Relaxed structures from a DFT study of interstitial W in SiC (P63mc)

They can include metastable forms and reference structures, such as a clean host or a free molecule. Learned potentials proposed many of the starting structures, and made any amorphous part.

A periodic cell (C80Si80W, charge +2), relaxed in HSE06:
161
Lattice="-6.1558 10.6622 0 7.6948 -2.6655 -10.0772 -12.3116 -5.3311 0" pbc="T T T"
Si -3.074 -5.329 -10.076
Si -4.617 -2.666 -10.073
Si -1.539 -2.668 -10.073
Si -6.15 0.002 -10.075
Si -3.076 0.001 -10.072
C -7.568 2.738 -8.255
C -6.158 -5.33 -8.189
C -3.07 -5.327 -8.187
C -7.694 -2.669 -8.189
C -4.617 -2.666 -8.187
C -1.543 -2.668 -8.188
C 1.526 -2.66 -8.193
C 4.527 -2.613 -8.237
C -9.206 -0.018 -8.232
C -6.146 0.004 -8.187
C -3.074 0 -8.187
C -0.006 -0.016 -8.19
C 3.073 -0.004 -8.197
C 1.541 2.561 -8.234
C -10.774 2.698 -8.232
C -4.591 2.673 -8.191
C -1.528 2.668 -8.186
C -6.138 5.347 -8.192
C -3.071 5.335 -8.19
C 0.005 5.333 -8.187
Si -9.066 1.873 -7.956
Si 1.526 4.238 -7.655
Si -0.183 7.198 -7.659
Si -4.611 -6.19 -7.558
Si -6.15 -3.551 -7.557
Si -3.077 -3.547 -7.556
Si -0.004 -3.544 -7.558
Si -7.665 -0.899 -7.559
Si -4.606 -0.891 -7.556
Si -1.543 -0.898 -7.557
Si 1.534 -0.891 -7.557
Si 4.602 -0.856 -7.556
Si -0.022 1.738 -7.554
Si 3.101 1.747 -7.556
Si -6.101 1.774 -7.556
Si -3.067 1.774 -7.557
Si -4.61 4.447 -7.556
Si -7.67 4.489 -7.556
Si -3.122 7.106 -7.556
Si -1.551 4.434 -7.542
W -10.672 0.947 -6.71
C -7.698 -6.218 -5.666
C -9.233 -3.559 -5.666
C -6.155 -3.555 -5.665
C -3.078 -3.554 -5.664
C -7.681 -0.902 -5.671
C -4.615 -0.892 -5.665
C -1.54 -0.892 -5.664
C 1.538 -0.89 -5.664
C -6.153 1.781 -5.668
C -3.079 1.77 -5.665
C 0 1.77 -5.664
C -7.692 4.441 -5.668
C -4.621 4.444 -5.665
C -1.567 4.425 -5.657
C -10.776 4.46 -5.67
C -6.158 7.108 -5.665
C -3.083 7.11 -5.665
C -10.809 -0.928 -5.59
C -12.363 1.764 -5.589
C -9.208 1.789 -5.488
Si -6.164 -5.322 -5.039
Si -7.69 -2.679 -5.04
Si -4.615 -2.666 -5.039
Si -1.541 -2.666 -5.043
Si -9.154 -0.052 -4.95
Si -6.143 0.002 -5.04
Si -3.078 -0.006 -5.042
Si -0.003 -0.009 -5.042
Si 3.072 -0.004 -5.039
Si -1.547 2.647 -5.036
Si 1.539 2.633 -5.02
Si -7.663 2.683 -5.001
Si -4.609 2.669 -5.041
Si -9.225 5.34 -5.038
Si -6.153 5.335 -5.04
Si -3.095 5.333 -5.035
Si -4.625 7.998 -5.041
Si -1.566 8.011 -5.021
Si -10.777 2.759 -4.95
Si -0.088 5.279 -4.945
C -9.229 -5.33 -3.152
C -7.693 -2.662 -3.157
C -4.617 -2.667 -3.153
C -6.158 0.001 -3.156
C -3.081 -0.002 -3.154
C -0.001 -0.002 -3.154
C -4.613 2.667 -3.158
C -1.538 2.664 -3.151
C -12.307 5.33 -3.156
C -9.232 5.329 -3.151
C -6.156 5.329 -3.153
C -3.078 5.331 -3.15
C -7.697 7.994 -3.155
C -4.617 7.996 -3.153
C -10.773 -2.671 -3.141
C -12.323 -0.008 -3.1
C -9.23 -0.015 -3.102
C -13.854 2.667 -3.141
C -10.781 2.675 -3.101
C -7.688 2.668 -3.129
Si -10.773 -4.447 -2.529
Si -7.681 -4.436 -2.539
Si -12.314 -1.794 -2.499
Si -9.231 -1.797 -2.498
Si -6.152 -1.775 -2.523
Si -3.079 -1.779 -2.529
Si -13.865 0.893 -2.499
Si -10.776 0.886 -2.497
Si -7.684 0.89 -2.502
Si -4.62 0.891 -2.534
Si -1.544 0.888 -2.534
Si -15.392 3.555 -2.529
Si -12.325 3.565 -2.498
Si -9.224 3.562 -2.499
Si -6.147 3.552 -2.521
Si -3.077 3.553 -2.522
Si -10.769 6.221 -2.522
Si -7.694 6.22 -2.527
Si -4.617 6.216 -2.533
Si -6.16 8.882 -2.539
C -13.817 6.237 -0.653
C -10.766 -4.441 -0.635
C -12.31 -1.782 -0.613
C -9.23 -1.783 -0.614
C -6.149 -1.772 -0.628
C -13.854 0.892 -0.613
C -10.773 0.888 -0.614
C -7.696 0.886 -0.617
C -4.63 0.895 -0.644
C -1.547 0.893 -0.639
C -6.155 3.54 -0.636
C -15.383 3.558 -0.635
C -12.313 3.559 -0.613
C -9.23 3.556 -0.613
C -3.077 3.554 -0.627
C -10.762 6.222 -0.627
C -7.691 6.219 -0.627
C -4.615 6.21 -0.638
C -9.232 8.886 -0.628
C -6.157 8.884 -0.642
Si -3.1 0.012 -0.055
Si -0.008 0.003 -0.06
Si -6.155 5.306 -0.05
Si -15.343 5.357 -0.085
Si -4.618 7.987 -0.059
Si -7.683 -2.656 -0.004
Si -6.159 0.002 -0.005
Si -7.695 2.66 0.001
Si -4.616 2.665 -0.011
Si -1.541 2.668 -0.003
Si -12.296 5.336 -0.003
Si -9.231 5.332 0
Si -3.075 5.327 -0.003
Si -10.771 7.997 -0.006
Si -7.691 7.998 -0.03

A periodic cell (C80Si80W, charge +1, net moment 1 μB), relaxed in HSE06:
161
Lattice="-6.1558 10.6622 0 7.6948 -2.6655 -10.0772 -12.3116 -5.3311 0" pbc="T T T"
Si -3.075 -5.33 -10.075
Si -6.151 0.001 -10.075
C -6.16 -5.327 -8.187
C -3.072 -5.324 -8.186
C -7.692 -2.671 -8.187
C -4.617 -2.666 -8.189
C -1.547 -2.669 -8.192
C 1.518 -2.658 -8.198
C 4.501 -2.604 -8.247
C -9.203 -0.015 -8.182
C -6.143 0.002 -8.187
C -3.075 -0.004 -8.191
C -0.01 -0.023 -8.195
C 3.07 -0.005 -8.2
C 1.536 2.534 -8.246
C -10.771 2.698 -8.182
C -7.573 2.735 -8.243
C -4.588 2.672 -8.195
C -1.535 2.657 -8.19
C -3.083 5.334 -8.191
C -0.029 5.314 -8.183
C -6.14 5.352 -8.196
Si -6.152 -3.552 -7.557
Si -3.079 -3.549 -7.557
Si -0.008 -3.542 -7.559
Si -4.608 -0.892 -7.558
Si -1.545 -0.901 -7.559
Si 1.532 -0.891 -7.557
Si 4.597 -0.854 -7.555
Si -0.026 1.73 -7.555
Si 3.1 1.743 -7.556
Si -6.097 1.777 -7.557
Si -3.067 1.77 -7.559
Si -9.019 1.9 -7.647
Si 1.536 4.199 -7.645
Si -4.614 4.447 -7.559
Si -7.667 4.493 -7.555
Si -3.132 7.107 -7.556
Si -0.212 7.226 -7.646
Si -4.615 -6.196 -7.548
Si -7.67 -0.899 -7.55
Si -1.56 4.429 -7.549
W -10.771 0.889 -6.749
C -7.705 -6.213 -5.664
C -9.232 -3.567 -5.665
C -6.154 -3.554 -5.665
C -3.077 -3.55 -5.663
C -7.672 -0.899 -5.666
C -4.61 -0.891 -5.665
C -1.54 -0.894 -5.664
C 1.536 -0.889 -5.663
C -6.134 1.784 -5.668
C -3.071 1.771 -5.666
C -0.002 1.757 -5.664
C -4.617 4.446 -5.666
C -1.561 4.429 -5.662
C -10.77 4.466 -5.663
C -7.68 4.457 -5.665
C -6.16 7.115 -5.664
C -3.096 7.114 -5.664
C -10.774 -0.98 -5.6
C -12.391 1.82 -5.6
C -9.152 1.824 -5.603
Si -6.162 -5.324 -5.04
Si -7.691 -2.675 -5.04
Si -4.616 -2.665 -5.041
Si -1.542 -2.665 -5.039
Si -9.172 -0.034 -4.994
Si -6.14 0.004 -5.043
Si -3.075 -0.004 -5.041
Si -0.005 -0.013 -5.036
Si 3.072 -0.003 -5.034
Si 1.538 2.624 -5.019
Si -10.771 2.735 -4.992
Si -7.655 2.688 -5.025
Si -4.6 2.67 -5.044
Si -1.538 2.651 -5.037
Si -9.223 5.341 -5.039
Si -6.148 5.342 -5.039
Si -3.089 5.336 -5.037
Si -0.061 5.295 -4.991
Si -4.629 8.001 -5.036
Si -1.575 8.015 -5.018
C -7.694 -2.664 -3.156
C -4.617 -2.666 -3.154
C -6.156 0.002 -3.159
C -3.078 -0.001 -3.152
C -4.608 2.669 -3.16
C -12.309 5.33 -3.155
C -9.23 5.331 -3.152
C -9.233 -5.331 -3.145
C -10.773 -2.68 -3.137
C -12.316 -0.003 -3.128
C -9.231 -0.003 -3.132
C -0.001 -0.005 -3.146
C -13.862 2.672 -3.136
C -10.771 2.67 -3.13
C -7.682 2.671 -3.146
C -1.535 2.663 -3.15
C -6.151 5.334 -3.15
C -3.077 5.334 -3.15
C -7.695 7.996 -3.149
C -4.62 7.999 -3.145
Si -10.774 -4.45 -2.513
Si -7.687 -4.438 -2.531
Si -12.31 -1.788 -2.51
Si -9.234 -1.788 -2.514
Si -6.154 -1.775 -2.526
Si -3.079 -1.779 -2.526
Si -13.858 0.894 -2.51
Si -10.773 0.888 -2.516
Si -7.687 0.893 -2.519
Si -4.62 0.893 -2.537
Si -1.538 0.887 -2.523
Si -15.395 3.556 -2.512
Si -12.319 3.559 -2.513
Si -9.222 3.558 -2.515
Si -6.145 3.552 -2.529
Si -3.074 3.555 -2.523
Si -10.769 6.22 -2.524
Si -7.694 6.22 -2.524
Si -4.614 6.222 -2.521
Si -6.159 8.883 -2.517
C -10.77 -4.444 -0.619
C -12.311 -1.78 -0.618
C -9.233 -1.78 -0.623
C -6.152 -1.772 -0.632
C -13.852 0.89 -0.618
C -10.774 0.888 -0.625
C -7.699 0.886 -0.629
C -4.633 0.896 -0.65
C -1.541 0.889 -0.625
C -6.155 3.537 -0.644
C -15.388 3.557 -0.618
C -12.31 3.557 -0.622
C -9.231 3.553 -0.624
C -3.077 3.554 -0.627
C -13.829 6.231 -0.644
C -10.764 6.221 -0.629
C -7.692 6.217 -0.627
C -4.615 6.218 -0.624
C -9.234 8.886 -0.628
C -6.156 8.884 -0.617
Si -3.104 0.013 -0.055
Si -6.155 5.303 -0.053
Si -7.687 -2.658 -0.008
Si -12.312 0 0
Si -9.237 -0.002 -0.003
Si -6.163 0.003 -0.011
Si 0 -0.002 -0.005
Si -10.771 2.664 -0.002
Si -7.697 2.658 -0.007
Si -4.617 2.664 -0.013
Si -1.54 2.667 0
Si -15.36 5.348 -0.048
Si -12.299 5.334 -0.007
Si -9.232 5.328 -0.003
Si -3.075 5.329 0
Si -10.774 7.998 -0.006
Si -7.694 7.996 -0.008
Si -4.617 7.998 -0.005

A periodic cell (C80Si80W), relaxed in HSE06:
161
Lattice="-6.1558 10.6622 0 7.6948 -2.6655 -10.0772 -12.3116 -5.3311 0" pbc="T T T"
Si -6.156 -5.33 -10.075
Si -7.692 -2.666 -10.075
Si 0.004 5.332 -10.054
Si -9.239 0.004 -10.049
Si -10.774 2.658 -10.049
C 4.497 -2.603 -8.26
C 1.536 2.531 -8.258
C -7.569 2.738 -8.255
C -6.16 -5.327 -8.186
C -3.073 -5.324 -8.187
C -7.692 -2.671 -8.186
C -4.618 -2.666 -8.191
C -1.549 -2.669 -8.197
C 1.514 -2.657 -8.202
C -6.143 0.002 -8.187
C -3.075 -0.005 -8.194
C -0.013 -0.026 -8.201
C 3.068 -0.006 -8.202
C -4.586 2.673 -8.198
C -1.534 2.656 -8.19
C -3.083 5.335 -8.19
C -6.139 5.354 -8.199
C -9.213 -0.011 -8.146
C -10.773 2.688 -8.146
C -0.021 5.319 -8.146
Si -6.154 -3.553 -7.557
Si -3.081 -3.551 -7.558
Si -0.01 -3.541 -7.562
Si -4.61 -0.891 -7.559
Si -1.547 -0.902 -7.562
Si 1.53 -0.891 -7.559
Si 4.595 -0.858 -7.556
Si -0.022 1.729 -7.557
Si 3.095 1.743 -7.557
Si -6.098 1.781 -7.559
Si -3.064 1.77 -7.561
Si -8.999 1.912 -7.587
Si 1.534 4.176 -7.583
Si -4.613 4.449 -7.56
Si -7.665 4.49 -7.557
Si -3.131 7.111 -7.558
Si -0.233 7.236 -7.584
Si -4.615 -6.203 -7.538
Si -7.677 -0.895 -7.54
Si -1.554 4.432 -7.537
W -10.77 0.89 -6.69
C -7.714 -6.207 -5.663
C -9.231 -3.577 -5.664
C -6.156 -3.554 -5.665
C -3.081 -3.553 -5.664
C -10.779 -1.057 -5.653
C -7.677 -0.896 -5.661
C -4.612 -0.89 -5.666
C -1.545 -0.9 -5.665
C 1.532 -0.89 -5.663
C -0.006 1.741 -5.663
C -6.118 1.788 -5.669
C -3.065 1.771 -5.667
C -12.46 1.855 -5.653
C -9.084 1.863 -5.658
C -4.614 4.449 -5.667
C -1.557 4.43 -5.656
C -10.771 4.46 -5.658
C -7.669 4.469 -5.665
C -6.164 7.119 -5.665
C -3.113 7.119 -5.663
Si -6.162 -5.331 -5.044
Si -7.697 -2.671 -5.045
Si -4.618 -2.666 -5.043
Si -1.547 -2.668 -5.038
Si -9.21 -0.013 -5.029
Si -6.147 0.006 -5.048
Si -3.076 -0.004 -5.042
Si -0.011 -0.02 -5.034
Si 3.07 -0.004 -5.033
Si 1.536 2.607 -5.02
Si -10.771 2.691 -5.027
Si -7.639 2.697 -5.029
Si -4.592 2.672 -5.047
Si -1.531 2.654 -5.039
Si -9.224 5.334 -5.042
Si -6.144 5.349 -5.039
Si -3.082 5.34 -5.039
Si -0.026 5.315 -5.024
Si -4.636 8.003 -5.034
Si -1.59 8.022 -5.019
C -7.695 -2.664 -3.159
C -4.617 -2.666 -3.154
C -9.237 0 -3.156
C -6.156 0.003 -3.163
C -10.772 2.663 -3.153
C -4.604 2.671 -3.163
C -12.31 5.33 -3.158
C -9.228 5.331 -3.153
C -9.238 -5.333 -3.141
C -10.775 -2.691 -3.134
C -12.311 0 -3.15
C -3.077 -0.001 -3.15
C -0.003 -0.01 -3.142
C -13.872 2.676 -3.133
C -7.674 2.676 -3.147
C -1.534 2.661 -3.149
C -6.149 5.337 -3.147
C -3.078 5.336 -3.149
C -7.696 7.995 -3.146
C -4.625 8.001 -3.141
Si -10.779 -4.454 -2.503
Si -7.689 -4.439 -2.534
Si -12.307 -1.785 -2.521
Si -9.238 -1.785 -2.528
Si -6.156 -1.774 -2.531
Si -3.079 -1.781 -2.52
Si -13.853 0.895 -2.521
Si -10.773 0.888 -2.538
Si -7.692 0.894 -2.535
Si -4.622 0.895 -2.541
Si -1.536 0.886 -2.517
Si -15.401 3.556 -2.503
Si -12.319 3.555 -2.526
Si -9.224 3.554 -2.529
Si -6.142 3.554 -2.529
Si -3.071 3.556 -2.523
Si -10.77 6.218 -2.526
Si -7.694 6.221 -2.519
Si -4.613 6.226 -2.515
Si -6.162 8.882 -2.504
C -4.635 0.897 -0.656
C -10.774 -4.449 -0.609
C -12.311 -1.778 -0.624
C -9.234 -1.779 -0.631
C -6.152 -1.772 -0.635
C -13.85 0.889 -0.624
C -10.775 0.888 -0.636
C -7.703 0.884 -0.639
C -1.538 0.887 -0.618
C -6.154 3.537 -0.648
C -15.393 3.556 -0.608
C -12.309 3.556 -0.629
C -9.233 3.553 -0.632
C -3.077 3.554 -0.627
C -13.829 6.232 -0.649
C -10.764 6.222 -0.631
C -7.692 6.221 -0.62
C -4.615 6.222 -0.616
C -9.232 8.884 -0.622
C -6.158 8.883 -0.601
Si -3.105 0.014 -0.052
Si -10.772 -2.665 0.001
Si -7.688 -2.657 -0.012
Si -12.311 0 -0.004
Si -9.24 -0.002 -0.01
Si -6.165 0.004 -0.016
Si -13.846 2.666 0.001
Si -10.772 2.662 -0.008
Si -7.698 2.657 -0.015
Si -4.618 2.664 -0.015
Si -15.359 5.349 -0.044
Si -12.299 5.334 -0.011
Si -9.231 5.328 -0.003
Si -6.154 5.302 -0.048
Si -10.773 7.998 -0.004
